Relaxed structures: La2Co3RuGe4

One point defect at a time was put into La2Co3RuGe4: Co vacancy (site 2 of 3); Ge vacancy (next to 2 Co and 2 Ru). The perfect cell has 30 atoms. Its lattice was held, and the atoms relaxed.

A neutral Co vacancy (site 2 of 3) in La2Co3RuGe4 (P-4m2), 30-atom cell, spin-polarized, relaxed in r2SCAN:
{"group": "C222", "cell": {"a": 5.885, "b": 17.656, "c": 10.166}, "sites": [["Co", "2b", 0, 0.5, 0], ["Co", "2d", 0, 0, 0.5], ["Co", "4g", 0, 0.1699, 0], ["Co", "4g", 0, 0.3331, 0], ["Co", "4h", 0, 0.3337, 0.5], ["Ge", "4k", 0.25, 0.25, 0.6155], ["Ge", "4k", 0.25, 0.25, 0.8904], ["Ge", "8l", 0.24, 0.0816, 0.0968], ["Ge", "8l", 0.2497, 0.083, 0.3825], ["La", "4k", 0.25, 0.25, 0.2441], ["La", "8l", 0.2495, 0.4173, 0.7598], ["Ru", "2c", 0, 0.5, 0.5], ["Ru", "4h", 0, 0.1659, 0.5]]}

A neutral Co vacancy (site 2 of 3) in La2Co3RuGe4 (P-4m2), 30-atom cell, spin-polarized, relaxed in PBEsol:
{"group": "C222", "cell": {"a": 5.803, "b": 17.411, "c": 10.135}, "sites": [["Co", "2b", 0, 0.5, 0], ["Co", "2d", 0, 0, 0.5], ["Co", "4g", 0, 0.1723, 0], ["Co", "4g", 0, 0.336, 0], ["Co", "4h", 0, 0.3339, 0.5], ["Ge", "4k", 0.25, 0.25, 0.6178], ["Ge", "4k", 0.25, 0.25, 0.8865], ["Ge", "8l", 0.2299, 0.0793, 0.0972], ["Ge", "8l", 0.2489, 0.0829, 0.3787], ["La", "4k", 0.25, 0.25, 0.2454], ["La", "8l", 0.2476, 0.4171, 0.7566], ["Ru", "2c", 0, 0.5, 0.5], ["Ru", "4h", 0, 0.1657, 0.5]]}

A neutral Ge vacancy (next to 2 Co and 2 Ru) in La2Co3RuGe4 (P-4m2), 30-atom cell, spin-polarized, relaxed in r2SCAN:
29
Lattice="-4.1617 -4.1617 0 -8.3233 4.1617 0 0 0 -10.1663" pbc="T T T"
Co -4.185 -4.148 -10.152
Co -8.3 -0.014 -10.152
Ge -10.404 0 -9.106
Ge -6.21 -0.012 -9.08
Ge -2.113 0.012 -9.08
La -8.323 2.081 -7.751
La -4.149 -2.12 -7.617
La -8.336 -2.042 -7.617
Ge -6.28 -0.007 -6.221
Ge -2.043 0.007 -6.221
Ge -10.404 0 -6.143
Co -6.242 -2.081 -5.1
Co -2.133 -2.076 -5.119
Co -6.19 2.076 -5.119
Ru -4.162 0 -5.045
Ru -8.325 0.722 -4.957
Ru -8.321 3.44 -4.957
Ge -4.185 -2.257 -4.021
Ge -8.3 -1.905 -4.021
La -10.404 0 -2.525
La -6.247 0.043 -2.548
La -2.076 -0.043 -2.548
Ge -8.299 -2.071 -1.119
Ge -4.186 -2.091 -1.119
Ge -8.323 2.081 -1.039
Co -4.162 0 -0.05
Co -6.242 -2.081 -0.01
Co -2.109 -2.07 -0.012
Co -6.214 2.07 -0.012

A neutral Ge vacancy (next to 2 Co and 2 Ru) in La2Co3RuGe4 (P-4m2), 30-atom cell, spin-polarized, relaxed in PBEsol:
29
Lattice="-4.1036 -4.1036 0 -8.2073 4.1038 0 0 0 -10.1345" pbc="T T T"
Co -4.123 -4.093 -10.126
Co -8.188 -0.011 -10.126
Ge -10.259 0 -9.035
Ge -6.127 -0.006 -9.007
Ge -2.08 0.006 -9.007
La -8.207 2.052 -7.706
La -4.085 -2.081 -7.574
La -8.226 -2.022 -7.574
Ge -10.259 0 -6.16
Ge -6.206 -0.014 -6.215
Ge -2.001 0.014 -6.215
Co -6.155 -2.052 -5.101
Co -2.109 -2.049 -5.092
Co -6.099 2.049 -5.092
Ru -4.104 0 -5.02
Ru -8.219 0.698 -4.914
Ru -8.195 3.406 -4.914
Ge -4.143 -2.249 -4.004
Ge -8.168 -1.854 -4.004
La -2.059 -0.054 -2.556
La -6.149 0.054 -2.556
La -10.259 0 -2.526
Ge -4.131 -2.065 -1.16
Ge -8.179 -2.039 -1.16
Ge -8.207 2.052 -1.108
Co -6.155 -2.052 0
Co -2.077 -2.045 -0.017
Co -4.104 0 -0.044
Co -6.13 2.045 -0.017
